Relaxed structures: In0.75Ga0.25As/GaAs0.0625Sb0.9375 on InP(001)

Each layer is strained to the substrate's lattice, and an alloy is one quasirandom cell.

A superlattice of the two layers (As26Ga29In19Sb22), relaxed in r2SCAN:
96
Lattice="8.3226 0 0 0 8.3226 0 0 0 36.9935" pbc="T T T"
In 0.029 4.166 0.742
Ga 4.137 4.166 0.686
In 4.162 8.319 0.737
In 0.004 8.32 0.778
As 2.208 4.173 2.214
As 6.12 4.165 2.152
As 2.106 8.308 2.319
As 6.221 8.317 2.302
In 2.153 2.103 3.821
In 6.172 2.115 3.802
In 6.176 6.206 3.818
In 2.155 6.216 3.868
As 8.317 2.098 5.27
As 8.304 6.227 5.316
As 4.169 2.086 5.491
As 4.193 6.237 5.535
Ga 4.18 0.021 6.877
In 8.293 0.022 6.852
Ga 4.181 4.141 6.877
In 8.295 4.142 6.858
As 2.179 0.001 8.286
As 2.173 4.159 8.262
As 6.132 0.097 8.377
As 6.143 4.068 8.355
In 2.13 2.098 9.844
Ga 6.174 2.1 9.832
In 2.144 6.223 9.842
In 6.185 6.228 9.837
As 8.212 2.086 11.217
As 0 6.242 11.315
As 4.257 2.176 11.388
As 4.169 6.144 11.485
In 8.298 0.029 12.835
In 8.294 4.136 12.848
In 4.18 0.024 12.888
Ga 4.193 4.138 12.894
As 2.169 4.133 14.295
As 2.063 0.02 14.392
As 6.255 0.004 14.445
As 6.154 4.154 14.386
In 2.096 2.104 15.941
In 2.096 6.213 15.899
In 6.227 2.082 15.995
In 6.228 6.237 15.983
As 0.025 2.082 17.537
As 0.033 6.239 17.518
As 4.127 6.256 17.549
As 4.135 2.064 17.57
Ga 0.011 4.164 18.857
Ga 4.147 4.164 18.875
Ga 0.093 8.318 18.911
Ga 4.074 8.318 18.948
Sb 2.074 4.162 20.435
Sb 6.245 4.164 20.418
As 2.074 8.32 20.405
Sb 6.254 8.319 20.414
Ga 2.077 1.979 21.889
Ga 2.076 6.342 21.892
Ga 6.246 2.078 21.972
Ga 6.246 6.244 21.977
Sb 0.019 2.063 23.51
Sb 4.143 2.062 23.502
Sb 0.019 6.26 23.512
Sb 4.142 6.261 23.505
Ga 4.163 0.001 25.09
Ga 8.321 0.001 25.093
Ga 0.016 4.161 25.07
Ga 4.147 4.161 25.065
Sb 2.081 0 26.651
Sb 6.242 0 26.653
Sb 2.081 4.161 26.654
Sb 6.243 4.161 26.654
Ga 2.08 2.078 28.215
Ga 6.244 2.064 28.238
Ga 2.08 6.244 28.215
Ga 6.244 6.259 28.238
Sb 0.017 2.053 29.804
Sb 4.147 2.059 29.795
Sb 0.017 6.271 29.804
Sb 4.147 6.264 29.795
Ga 0.001 4.161 31.321
Ga 4.164 4.161 31.32
Ga 0.093 0.001 31.444
Ga 4.074 0 31.416
As 2.101 0.001 32.904
Sb 6.227 0.001 32.92
Sb 2.082 4.162 32.871
Sb 6.245 4.161 32.882
Ga 2.103 2.001 34.367
Ga 2.103 6.323 34.366
Ga 6.228 2.094 34.47
Ga 6.227 6.229 34.466
Sb 0.033 2.061 35.948
Sb 0.03 6.263 35.943
Sb 4.136 2.144 36.014
Sb 4.137 6.18 36.008
